Relaxed surfaces of Cu6TiVSe8 (F-43m)

Miller indices refer to the conventional cell with roughly a = 11.3 Å. A slab's termination, or an adsorbate's site, needn't be the most stable one. Unless it was free, the lattice is the bulk crystal's, which may come from another functional.

A (100) slab with O added as an adsorbate (12 Cu, 1 O, 16 Se, 2 Ti and 2 V atoms), relaxed in r2SCAN with the first 17 atoms held:
33
Lattice="7.9491 0 0 0 7.9491 0 0 0 25.9636" pbc="T T F"
Cu 0 0 6.424
Se 2.011 0 7.53
Se 5.938 0 7.53
Se 2.119 3.975 7.529
Se 5.83 3.975 7.529
Cu 1.962 2.046 8.912
Cu 5.987 2.046 8.912
V 3.975 3.975 8.874
Cu 1.962 5.903 8.912
Cu 5.987 5.903 8.912
Ti 0 0 8.971
Se 3.975 2.067 10.244
Se 3.975 5.882 10.244
Se 0 1.967 10.344
Se 0 5.982 10.344
Cu 3.975 3.975 11.681
Cu 0 0 11.783
Se 1.893 3.717 12.805
Se 5.944 0.212 13.213
Se 1.794 0.259 13.345
Se 5.777 4.293 13.256
O 2.366 5.298 13.675
Cu 5.807 2.256 14.535
V 7.785 0.305 14.648
Cu 1.793 2.255 14.637
Ti 3.733 4.359 14.556
Cu 5.883 6.247 14.695
Cu 1.898 6.596 15.127
Se 7.751 2.231 15.915
Se 3.818 2.223 15.971
Se 3.998 6.291 16.248
Se 7.753 6.512 16.157
Cu 3.946 4.188 17.101

A (100) slab with O added as an adsorbate (12 Cu, 1 O, 16 Se, 2 Ti and 2 V atoms), relaxed in r2SCAN with the first 17 atoms held:
33
Lattice="7.9491 0 0 0 7.9491 0 0 0 25.9636" pbc="T T F"
Cu 0 0 6.424
Se 2.011 0 7.53
Se 5.938 0 7.53
Se 2.119 3.975 7.529
Se 5.83 3.975 7.529
Cu 1.962 2.046 8.912
Cu 5.987 2.046 8.912
V 3.975 3.975 8.874
Cu 1.962 5.903 8.912
Cu 5.987 5.903 8.912
Ti 0 0 8.971
Se 3.975 2.067 10.244
Se 3.975 5.882 10.244
Se 0 1.967 10.344
Se 0 5.982 10.344
Cu 3.975 3.975 11.681
Cu 0 0 11.783
Se 2.009 3.992 13.05
Se 5.94 3.992 13.05
Se 1.874 7.947 13.295
Se 6.075 7.947 13.295
Ti 3.975 3.999 14.45
Cu 1.951 2.069 14.488
Cu 5.999 2.069 14.488
Cu 1.929 5.916 14.505
Cu 6.02 5.916 14.505
V 0 7.841 14.794
Se 0 2.35 15.793
Se 0 5.733 15.821
Se 3.975 1.96 15.883
Se 3.975 5.994 15.899
O 0 0.606 16.438
Cu 3.975 3.972 16.993

A (100) slab with O added as an adsorbate (12 Cu, 1 O, 16 Se, 2 Ti and 2 V atoms), relaxed in r2SCAN with the first 17 atoms held:
33
Lattice="7.9491 0 0 0 7.9491 0 0 0 25.9636" pbc="T T F"
Cu 0 0 6.424
Se 2.011 0 7.53
Se 5.938 0 7.53
Se 2.119 3.975 7.529
Se 5.83 3.975 7.529
Cu 1.962 2.046 8.912
Cu 5.987 2.046 8.912
V 3.975 3.975 8.874
Cu 1.962 5.903 8.912
Cu 5.987 5.903 8.912
Ti 0 0 8.971
Se 3.975 2.067 10.244
Se 3.975 5.882 10.244
Se 0 1.967 10.344
Se 0 5.982 10.344
Cu 3.975 3.975 11.681
Cu 0 0 11.783
Se 2.02 3.96 13.14
Se 5.936 3.963 13.135
Se 1.912 0.037 13.219
Se 6.044 0.041 13.225
Ti 3.98 4.031 14.509
Cu 1.872 5.952 14.482
Cu 6.088 5.953 14.48
V 0.006 0.032 14.611
Cu 1.925 2.022 14.587
Cu 6.041 2.027 14.588
Se 3.983 6.269 15.683
Se 3.983 1.966 15.917
Se 0.005 6.086 15.921
Se 0.008 1.87 15.978
Cu 3.989 3.851 17.109
O 4 5.639 17.362

A (100) slab with O added as an adsorbate (12 Cu, 1 O, 16 Se, 2 Ti and 2 V atoms), relaxed in r2SCAN with the first 17 atoms held:
33
Lattice="7.9491 0 0 0 7.9491 0 0 0 25.9636" pbc="T T F"
Cu 0 0 6.424
Se 2.011 0 7.53
Se 5.938 0 7.53
Se 2.119 3.975 7.529
Se 5.83 3.975 7.529
Cu 1.962 2.046 8.912
Cu 5.987 2.046 8.912
V 3.975 3.975 8.874
Cu 1.962 5.903 8.912
Cu 5.987 5.903 8.912
Ti 0 0 8.971
Se 3.975 2.067 10.244
Se 3.975 5.882 10.244
Se 0 1.967 10.344
Se 0 5.982 10.344
Cu 3.975 3.975 11.681
Cu 0 0 11.783
Se 2.015 3.975 13.045
Se 5.935 3.975 13.045
Se 1.9 0 13.33
Se 6.05 0 13.33
Ti 3.975 3.975 14.429
Cu 1.823 2.054 14.553
Cu 6.125 2.055 14.553
Cu 1.823 5.895 14.553
Cu 6.125 5.894 14.553
V 0.001 0 14.802
Se 3.974 1.966 15.862
Se 0 2.728 15.879
Se 0 5.221 15.879
Se 3.974 5.984 15.862
O 0 0 16.399
Cu 3.972 3.975 16.976

A (100) slab with O added as an adsorbate (12 Cu, 1 O, 16 Se, 2 Ti and 2 V atoms), relaxed in r2SCAN with the first 17 atoms held:
33
Lattice="7.9491 0 0 0 7.9491 0 0 0 25.9636" pbc="T T F"
Cu 0 0 6.424
Se 2.011 0 7.53
Se 5.938 0 7.53
Se 2.119 3.975 7.529
Se 5.83 3.975 7.529
Cu 1.962 2.046 8.912
Cu 5.987 2.046 8.912
V 3.975 3.975 8.874
Cu 1.962 5.903 8.912
Cu 5.987 5.903 8.912
Ti 0 0 8.971
Se 3.975 2.067 10.244
Se 3.975 5.882 10.244
Se 0 1.967 10.344
Se 0 5.982 10.344
Cu 3.975 3.975 11.681
Cu 0 0 11.783
Se 1.975 3.98 13.052
Se 5.923 3.952 13.062
Se 1.924 0.042 13.217
Se 6.097 7.778 13.267
Cu 5.899 1.891 14.384
Cu 1.88 2.07 14.497
Ti 3.901 4.002 14.538
Cu 1.844 5.949 14.455
V 0.047 0.054 14.627
Cu 6.314 5.777 14.612
Se 3.956 1.96 15.815
O 3.31 5.281 15.755
Se 7.875 1.992 15.92
Se 0.197 6.235 16.091
Cu 6.039 3.591 16.152
Se 4.968 5.636 16.573

A (100) slab (12 Cu, 16 Se, 2 Ti and 2 V atoms), relaxed in r2SCAN with the first 17 atoms held:
32
Lattice="7.9491 0 0 0 7.9491 0 0 0 25.9636" pbc="T T F"
Cu 0 0 6.424
Se 2.011 0 7.53
Se 5.938 0 7.53
Se 2.119 3.975 7.529
Se 5.83 3.975 7.529
Cu 1.962 2.046 8.912
Cu 5.987 2.046 8.912
V 3.975 3.975 8.874
Cu 1.962 5.903 8.912
Cu 5.987 5.903 8.912
Ti 0 0 8.971
Se 3.975 2.067 10.244
Se 3.975 5.882 10.244
Se 0 1.967 10.344
Se 0 5.982 10.344
Cu 3.975 3.975 11.681
Cu 0 0 11.783
Se 2.01 3.978 13.12
Se 5.945 3.975 13.117
Se 1.913 0.003 13.216
Se 6.044 0 13.221
Cu 1.933 2.014 14.55
Ti 3.979 3.976 14.492
V 0.006 0.001 14.588
Cu 6.024 2.014 14.551
Cu 1.936 5.941 14.55
Cu 6.028 5.935 14.55
Se 0.005 1.858 15.933
Se 3.977 1.965 15.932
Se 3.982 5.988 15.932
Se 0.006 6.093 15.932
Cu 3.979 3.976 17.036

A (100) slab with OH added as an adsorbate (12 Cu, 1 H, 1 O, 16 Se, 2 Ti and 2 V atoms), relaxed in r2SCAN with the first 17 atoms held:
34
Lattice="7.9491 0 0 0 7.9491 0 0 0 25.9636" pbc="T T F"
Cu 0 0 6.424
Se 2.011 0 7.53
Se 5.938 0 7.53
Se 2.119 3.975 7.529
Se 5.83 3.975 7.529
Cu 1.962 2.046 8.912
Cu 5.987 2.046 8.912
V 3.975 3.975 8.874
Cu 1.962 5.903 8.912
Cu 5.987 5.903 8.912
Ti 0 0 8.971
Se 3.975 2.067 10.244
Se 3.975 5.882 10.244
Se 0 1.967 10.344
Se 0 5.982 10.344
Cu 3.975 3.975 11.681
Cu 0 0 11.783
Se 1.997 3.977 13.103
Se 5.952 3.977 13.103
Se 1.913 7.902 13.237
Se 6.036 7.902 13.237
Cu 1.943 1.988 14.51
Cu 6.006 1.988 14.51
Ti 3.975 3.952 14.458
Cu 1.92 5.905 14.598
Cu 6.029 5.905 14.598
V 0 7.924 14.603
Se 3.975 1.953 15.829
Se 0 1.885 15.872
Se 3.975 5.825 15.975
Se 0 6.096 15.981
Cu 3.975 3.871 17.256
O 3.975 3.089 18.834
H 3.975 2.135 18.941

A (100) slab with OH added as an adsorbate (12 Cu, 1 H, 1 O, 16 Se, 2 Ti and 2 V atoms), relaxed in r2SCAN with the first 17 atoms held:
34
Lattice="7.9491 0 0 0 7.9491 0 0 0 25.9636" pbc="T T F"
Cu 0 0 6.424
Se 2.011 0 7.53
Se 5.938 0 7.53
Se 2.119 3.975 7.529
Se 5.83 3.975 7.529
Cu 1.962 2.046 8.912
Cu 5.987 2.046 8.912
V 3.975 3.975 8.874
Cu 1.962 5.903 8.912
Cu 5.987 5.903 8.912
Ti 0 0 8.971
Se 3.975 2.067 10.244
Se 3.975 5.882 10.244
Se 0 1.967 10.344
Se 0 5.982 10.344
Cu 3.975 3.975 11.681
Cu 0 0 11.783
Se 2.002 3.976 13.104
Se 5.953 3.968 13.103
Se 1.913 0.042 13.236
Se 6.038 0.036 13.241
Ti 3.978 3.993 14.464
Cu 1.951 5.962 14.52
Cu 6.022 5.951 14.518
V 0.003 0.021 14.603
Cu 1.924 2.04 14.591
Cu 6.027 2.038 14.593
Se 3.984 5.975 15.844
Se 0.011 6.067 15.883
Se 0.002 1.856 15.974
Se 3.975 2.114 15.965
Cu 3.877 4.058 17.268
O 3.625 4.716 18.892
H 4.389 5.14 19.297

A (100) slab (12 Cu, 16 Se, 2 Ti and 2 V atoms), relaxed in RPBE:
32
Lattice="8.1927 0 0 0 8.1927 0 0 0 26.3151" pbc="T T F"
Cu 0 0 7.707
Se 2.039 0 8.85
Se 6.153 0 8.85
Se 2.224 4.096 8.858
Se 5.969 4.096 8.858
Cu 2.03 2.115 10.247
Cu 6.162 2.115 10.247
V 4.096 4.096 10.233
Cu 2.03 6.078 10.247
Cu 6.162 6.078 10.247
Ti 0 0 10.302
Se 4.096 2.165 11.612
Se 4.096 6.028 11.612
Se 0 1.986 11.686
Se 0 6.206 11.686
Cu 4.096 4.096 13.116
Cu 0 0 13.199
Se 2.11 4.096 14.629
Se 6.083 4.096 14.629
Se 1.931 0 14.704
Se 6.261 0 14.704
Ti 4.096 4.096 16.013
V 0 0 16.082
Cu 1.981 2.066 16.068
Cu 6.211 2.066 16.068
Cu 1.981 6.127 16.068
Cu 6.211 6.127 16.068
Se 0 1.872 17.457
Se 4.096 2.057 17.466
Se 4.096 6.136 17.466
Se 0 6.32 17.457
Cu 4.096 4.096 18.608

A (100) slab with H added as an adsorbate (12 Cu, 1 H, 16 Se, 2 Ti and 2 V atoms), relaxed in RPBE with the first 21 atoms held:
33
Lattice="8.1927 0 0 0 8.1927 0 0 0 26.3151" pbc="T T F"
Cu 0 0 6.457
Se 2.039 0 7.6
Se 6.153 0 7.6
Se 2.224 4.096 7.608
Se 5.969 4.096 7.608
Cu 2.03 2.115 8.997
Cu 6.162 2.115 8.997
V 4.096 4.096 8.983
Cu 2.03 6.078 8.997
Cu 6.162 6.078 8.997
Ti 0 0 9.052
Se 0 1.986 10.436
Se 4.096 2.165 10.362
Se 4.096 6.028 10.362
Se 0 6.206 10.436
Cu 0 0 11.949
Cu 4.096 4.096 11.866
Se 2.11 4.096 13.379
Se 6.083 4.096 13.379
Se 1.931 0 13.454
Se 6.261 0 13.454
Cu 6.198 2.049 14.83
Cu 1.996 2.05 14.831
Ti 4.097 4.075 14.765
Cu 2.101 6.157 14.804
Cu 6.098 6.156 14.802
V 0.001 8.178 14.781
Se 0.003 6.028 16.094
Se 0.001 1.793 16.206
Se 4.097 2.032 16.233
Se 4.1 6.149 16.252
H 0.002 6.847 17.343
Cu 4.094 4.081 17.352

A (100) slab with H added as an adsorbate (12 Cu, 1 H, 16 Se, 2 Ti and 2 V atoms), relaxed in RPBE with the first 21 atoms held:
33
Lattice="8.1927 0 0 0 8.1927 0 0 0 26.3151" pbc="T T F"
Cu 0 0 6.457
Se 2.039 0 7.6
Se 6.153 0 7.6
Se 2.224 4.096 7.608
Se 5.969 4.096 7.608
Cu 2.03 2.115 8.997
Cu 6.162 2.115 8.997
V 4.096 4.096 8.983
Cu 2.03 6.078 8.997
Cu 6.162 6.078 8.997
Ti 0 0 9.052
Se 0 1.986 10.436
Se 4.096 2.165 10.362
Se 4.096 6.028 10.362
Se 0 6.206 10.436
Cu 0 0 11.949
Cu 4.096 4.096 11.866
Se 2.11 4.096 13.379
Se 6.083 4.096 13.379
Se 1.931 0 13.454
Se 6.261 0 13.454
Cu 2.118 2.042 14.747
Cu 6.173 2.039 14.823
Ti 4.107 4.11 14.77
Cu 2.014 6.139 14.843
Cu 6.191 6.131 14.813
V 8.191 8.167 14.794
H 0.746 2.948 15.56
Se 4.107 2.042 16.238
Se 4.103 6.151 16.237
Se 8.187 6.34 16.19
Se 8.108 1.892 16.343
Cu 4.092 4.099 17.358

A (100) slab with OH added as an adsorbate (12 Cu, 1 H, 1 O, 16 Se, 2 Ti and 2 V atoms), relaxed in RPBE with the first 21 atoms held:
34
Lattice="8.1927 0 0 0 8.1927 0 0 0 26.3151" pbc="T T F"
Cu 0 0 6.457
Se 2.039 0 7.6
Se 6.153 0 7.6
Se 2.224 4.096 7.608
Se 5.969 4.096 7.608
Cu 2.03 2.115 8.997
Cu 6.162 2.115 8.997
V 4.096 4.096 8.983
Cu 2.03 6.078 8.997
Cu 6.162 6.078 8.997
Ti 0 0 9.052
Se 0 1.986 10.436
Se 4.096 2.165 10.362
Se 4.096 6.028 10.362
Se 0 6.206 10.436
Cu 0 0 11.949
Cu 4.096 4.096 11.866
Se 2.11 4.096 13.379
Se 6.083 4.096 13.379
Se 1.931 0 13.454
Se 6.261 0 13.454
V 0 0.007 14.833
Cu 2.006 2.055 14.811
Cu 6.186 2.055 14.811
Ti 4.096 4.093 14.759
Cu 1.975 6.13 14.832
Cu 6.218 6.13 14.832
Se 0 1.908 16.167
Se 4.096 2.088 16.162
Se 4.096 6.032 16.232
Se 0 6.342 16.222
Cu 4.096 4.084 17.606
O 4.096 3.401 19.276
H 4.096 2.441 19.407

A (100) slab with OH added as an adsorbate (12 Cu, 1 H, 1 O, 16 Se, 2 Ti and 2 V atoms), relaxed in RPBE with the first 21 atoms held:
34
Lattice="8.1927 0 0 0 8.1927 0 0 0 26.3151" pbc="T T F"
Cu 0 0 6.457
Se 2.039 0 7.6
Se 6.153 0 7.6
Se 2.224 4.096 7.608
Se 5.969 4.096 7.608
Cu 2.03 2.115 8.997
Cu 6.162 2.115 8.997
V 4.096 4.096 8.983
Cu 2.03 6.078 8.997
Cu 6.162 6.078 8.997
Ti 0 0 9.052
Se 0 1.986 10.436
Se 4.096 2.165 10.362
Se 4.096 6.028 10.362
Se 0 6.206 10.436
Cu 0 0 11.949
Cu 4.096 4.096 11.866
Se 2.11 4.096 13.379
Se 6.083 4.096 13.379
Se 1.931 0 13.454
Se 6.261 0 13.454
V 0 0 14.831
Cu 1.993 2.057 14.826
Cu 6.201 2.059 14.825
Ti 4.097 4.096 14.763
Cu 1.995 6.136 14.824
Cu 6.199 6.134 14.824
Se 0 1.876 16.197
Se 4.096 2.14 16.205
Se 4.096 6.053 16.203
Se 0.001 6.313 16.193
Cu 4.021 4.095 17.63
O 3.787 4.116 19.426
H 4.616 4.126 19.934

A (100) slab with OH added as an adsorbate (12 Cu, 1 H, 1 O, 16 Se, 2 Ti and 2 V atoms), relaxed in RPBE with the first 21 atoms held:
34
Lattice="8.1927 0 0 0 8.1927 0 0 0 26.3151" pbc="T T F"
Cu 0 0 6.457
Se 2.039 0 7.6
Se 6.153 0 7.6
Se 2.224 4.096 7.608
Se 5.969 4.096 7.608
Cu 2.03 2.115 8.997
Cu 6.162 2.115 8.997
V 4.096 4.096 8.983
Cu 2.03 6.078 8.997
Cu 6.162 6.078 8.997
Ti 0 0 9.052
Se 0 1.986 10.436
Se 4.096 2.165 10.362
Se 4.096 6.028 10.362
Se 0 6.206 10.436
Cu 0 0 11.949
Cu 4.096 4.096 11.866
Se 2.11 4.096 13.379
Se 6.083 4.096 13.379
Se 1.931 0 13.454
Se 6.261 0 13.454
Cu 1.753 6.121 14.63
Cu 6.076 2.01 14.741
V 0.005 0.142 14.823
Cu 2.016 2.104 14.796
Ti 4.072 4.213 14.84
Cu 6.601 6.051 14.82
O 3.54 5.766 15.777
Se 8.167 2.04 16.176
H 4.144 6.402 16.201
Se 4.112 2.202 16.262
Se 0.312 6.595 16.47
Cu 6.177 3.542 16.698
Se 6.323 5.749 17.327

A (100) slab (12 Cu, 16 Se, 2 Ti and 2 V atoms), relaxed in r2SCAN with the first 16 atoms held:
32
Lattice="7.9491 0 0 0 7.9491 0 0 0 24.5341" pbc="T T F"
Se 0 1.968 10.134
Se 3.975 2.07 10.088
Se 3.975 5.879 10.088
Se 0 5.981 10.134
Cu 3.975 3.975 11.541
Cu 0 0 11.563
Se 1.904 0 13.016
Se 6.045 0 13.016
Se 2.006 3.975 12.971
Se 5.943 3.975 12.971
V 0 0 14.363
Cu 1.98 1.98 14.363
Cu 5.97 1.98 14.363
Ti 3.975 3.975 14.363
Cu 1.98 5.97 14.363
Cu 5.97 5.97 14.363
Se 1.987 0 7.41
Se 5.962 0 7.41
Se 2.116 3.975 7.407
Se 5.833 3.975 7.407
Ti 0 0 8.721
Cu 1.999 2 8.718
Cu 5.95 2 8.718
V 3.975 3.975 8.741
Cu 1.999 5.949 8.718
Cu 5.95 5.949 8.718
Se 0 1.982 15.733
Se 0 5.967 15.733
Se 3.975 1.941 15.801
Se 3.975 6.008 15.801
Cu 0 0 16.872
Cu 3.975 3.975 16.881

A (111) slab (12 Cu, 16 Se, 2 Ti and 2 V atoms), relaxed in r2SCAN with the first 16 atoms held:
32
Lattice="7.9491 0 0 -3.9745 6.8841 0 0 0 26.0519" pbc="T T F"
Cu 3.975 0.009 10.583
Cu 1.995 3.438 10.583
Cu 5.954 3.438 10.583
Se 3.975 2.295 11.298
Se 0 2.316 11.408
Se -1.968 5.726 11.408
Se 1.968 5.726 11.408
Ti 0 4.589 12.211
Cu 0 2.286 13.84
Cu -1.995 5.741 13.84
Cu 1.995 5.741 13.84
Se 0 4.589 14.622
Se 1.904 1.099 14.679
Se 6.045 1.099 14.679
Se 3.975 4.685 14.679
V 0 0 15.457
Se 0 0 6.995
Cu 1.873 1.081 7.769
Cu 6.077 1.081 7.769
Cu 3.975 4.722 7.769
Se 3.975 0.073 8.189
Se 2.05 3.406 8.189
Se 5.899 3.406 8.189
V 3.975 2.295 8.957
Cu 2 1.155 17.082
Cu 5.949 1.155 17.082
Cu 3.975 4.574 17.082
Se 0 0 17.784
Se 3.975 0.07 17.966
Se 2.048 3.407 17.966
Se 5.901 3.407 17.966
Ti 3.975 2.295 18.695

A (311) slab (24 Cu, 32 Se, 4 Ti and 4 V atoms), relaxed in r2SCAN with the first 24 atoms held:
64
Lattice="7.9491 0 0 -3.9745 13.1821 0 0 0 28.2009" pbc="T T F"
V 0 9.587 11.957
Se 1.968 0.594 12.393
Se 5.981 0.594 12.393
Se 3.975 7.179 12.361
Se 0 7.29 12.363
Cu 3.975 4.789 12.815
Cu -1.98 11.378 12.802
Cu 1.98 11.378 12.802
Ti 0 0 13.652
Se 0 10.735 13.987
Se 2.07 4.169 14.129
Se 5.879 4.169 14.129
Se 3.975 10.808 14.072
Cu 1.995 1.805 14.503
Cu 5.954 1.805 14.503
Cu 0 8.393 14.49
V 3.975 3.595 15.347
Se 0 1.187 15.751
Se 3.975 1.299 15.753
Se -1.968 7.784 15.783
Se 1.968 7.784 15.783
Cu 1.995 5.386 16.191
Cu 5.954 5.386 16.191
Cu 3.975 11.979 16.204
Se 1.892 2.849 7.383
Se 6.057 2.849 7.383
Se 0 12.508 7.863
Cu 3.975 7.02 7.98
Cu 2.144 0.671 8.202
Cu 5.805 0.671 8.202
V 0 2.34 8.584
Se -1.958 6.554 8.985
Se 1.958 6.554 8.985
Se 0 0.032 9.051
Cu 1.999 4.117 9.386
Cu 5.95 4.117 9.386
Cu 0 11.137 9.703
Ti 3.975 5.958 10.288
Se 0 3.552 10.609
Se 3.975 3.592 10.706
Se -1.901 10.19 10.726
Se 1.901 10.19 10.726
Cu 0 1.215 11.117
Cu -1.983 7.807 11.098
Cu 1.983 7.807 11.098
Ti 0 7.196 17.024
Se 0 4.749 17.447
Se 3.975 4.74 17.382
Se -2.066 11.33 17.492
Se 2.066 11.33 17.492
Cu 3.975 2.392 17.893
Cu -2.042 8.955 17.913
Cu 2.042 8.955 17.913
V 3.975 10.79 18.742
Se 2.047 1.838 19.241
Se 5.902 1.838 19.241
Se 0 8.391 19.188
Se 3.975 8.55 19.242
Cu 0 6.093 19.311
Cu -1.999 12.622 19.535
Cu 1.999 12.622 19.535
Ti 3.975 1.204 20.41
Se 3.975 11.97 20.701
Se 0 12.085 20.797

A (211) slab (30 Cu, 40 Se, 5 Ti and 5 V atoms), relaxed in r2SCAN with the first 32 atoms held:
80
Lattice="7.9491 0 0 0 19.4712 0 0 0 25.0396" pbc="T T F"
Se 0 17.003 10.701
Ti 3.975 0 10.797
Cu 0 4.861 10.805
Se 0 7.294 10.775
Se 3.975 7.403 10.797
V 3.975 9.736 10.797
Cu 0 14.61 10.788
Se 3.975 17.06 10.797
Cu 1.98 1.629 11.948
Cu 5.97 1.629 11.948
Cu 1.995 11.352 11.939
Cu 5.954 11.352 11.939
Se 1.904 4.023 11.992
Se 6.045 4.023 11.992
Se 1.968 13.784 11.955
Se 5.981 13.784 11.955
Se 3.975 10.513 12.995
Se 3.975 0.804 13.07
Se 0 0.913 13.091
V 0 3.245 13.091
Cu 3.975 8.119 13.082
Se 0 10.57 13.091
Ti 0 12.981 13.091
Cu 3.975 17.842 13.1
Cu 1.98 4.861 14.234
Cu 5.97 4.861 14.234
Se 2.006 7.294 14.249
Se 5.943 7.294 14.249
Cu 1.995 14.61 14.243
Cu 5.954 14.61 14.243
Se 2.07 17.003 14.287
Se 5.879 17.003 14.287
Se 3.975 3.625 7.131
Se 3.975 13.329 7.338
Se 2.064 7.032 7.446
Se 5.885 7.032 7.446
Se 1.892 16.936 7.419
Se 6.057 16.936 7.419
Cu 2.105 4.7 7.821
Cu 5.844 4.7 7.821
Cu 2.16 14.649 7.836
Cu 5.789 14.649 7.836
Ti 0 6.424 8.491
Se 0 13.848 8.526
V 0 16.199 8.491
Se 0 3.973 8.593
Cu 3.975 2.036 8.808
Cu 3.975 11.598 8.832
Se 2.034 0.847 9.639
Se 5.915 0.847 9.639
Cu 2.014 8.066 9.606
Cu 5.935 8.066 9.606
Cu 1.989 17.844 9.61
Cu 5.96 17.844 9.61
Se 2.066 10.502 9.684
Se 5.883 10.502 9.684
Se 0 4.013 15.295
Se 3.975 13.824 15.346
Cu 0 1.602 15.39
Se 3.975 4.016 15.361
Ti 3.975 6.502 15.371
Cu 0 11.334 15.4
Se 0 13.782 15.375
V 3.975 16.238 15.367
Cu 1.961 8.101 16.543
Cu 5.988 8.101 16.543
Cu 1.965 17.83 16.534
Cu 5.984 17.83 16.534
Se 1.927 0.784 16.612
Se 6.022 0.784 16.612
Se 1.876 10.497 16.636
Se 6.073 10.497 16.636
Cu 3.975 5.022 17.426
Cu 3.975 14.771 17.419
V 0 9.694 17.604
Se 3.975 17.045 17.63
Se 3.975 7.306 17.726
Se 0 7.438 17.738
Ti 0 19.451 17.663
Se 0 17.108 17.752
